Computed properties of PbH4O2BrCl (Cm)

PbH4O2BrCl was built from SrH4O2Br2 (C2/m; itself a constructed crystal) by replacing 50% of the Br by Cl in an ordered pattern, then replacing Sr by Pb.

Method
We optimised the atoms and lattice with plane-wave PBEsol in our DFT code, keeping the symmetry. For comparison we relaxed it with the hybrid HSE06 (VASP).

Computing times, on virtual CPUs of a shared AMD EPYC server
Method | k-points | One run
PBEsol (our DFT code) | 4×4×6 | 38 s on 1 CPU
HSE06 (VASP) | 3×3×4 | not given
One run is the wall time to compute the 9-atom cell from scratch, at fixed geometry with those k-points, plus any analysis of its bands, orbitals and charges, which differs between methods. Semilocal runs correct the energies, forces and stresses of HSE06 (VASP) for a coarse k-mesh, and a single run's time leaves them out.

The cell's proportions changed by 27% as it relaxed. Spin-orbit coupling is left out of the properties listed below, though the crystal holds Pb. The formation energy's elemental references include the Br2 molecule. The HSE06 k-mesh is coarse, which can put its gap about 0.05 eV off.

Properties
Property | PBEsol | HSE06
Band gap (eV) | 3.49 | 4.54
Formation energy (eV/atom) | −1.068 | −1.070
Volume per atom (Å³) | 19.12 | 20.28
Mean static permittivity | 7.8 | n/a
Bulk modulus (GPa) | 9 | n/a
Harmonic-mean electron mass (m_e) | 0.654 | 0.666

In PBEsol the gap is indirect; the valence edge is mainly Br p, Cl p and Pb s; the conduction edge is mainly Pb p. Local-orbital PBEsol in the program SIESTA has no result, as its relaxation didn't settle in 14 steps. r2SCAN in our DFT code has no result, as its relaxation didn't settle in 14 steps.

Stability
At 0 K, PBEsol finds no imaginary vibration at the zone centre.

Structure
The crystal is monoclinic (Cm). Its primitive cell in extended XYZ format, in Å:
9
Lattice="4.6744 -4.6065 -0.0202 4.6744 4.6065 -0.0202 -1.5158 0 4.0021" pbc="T T T"
H 5.325 -1.549 0.346
H 2.485 1.557 3.499
H 2.485 -1.557 3.499
H 5.325 1.549 0.346
O 3.245 -2.126 3.779
O 3.245 2.126 3.779
Cl 1.087 0 2.942
Br 6.604 0 1.458
Pb 0.014 0 0.203

Pb has 2 Br at 2.98 to 3.05, 2 Cl at 2.88 to 2.94 and 2 O at 2.51 Å.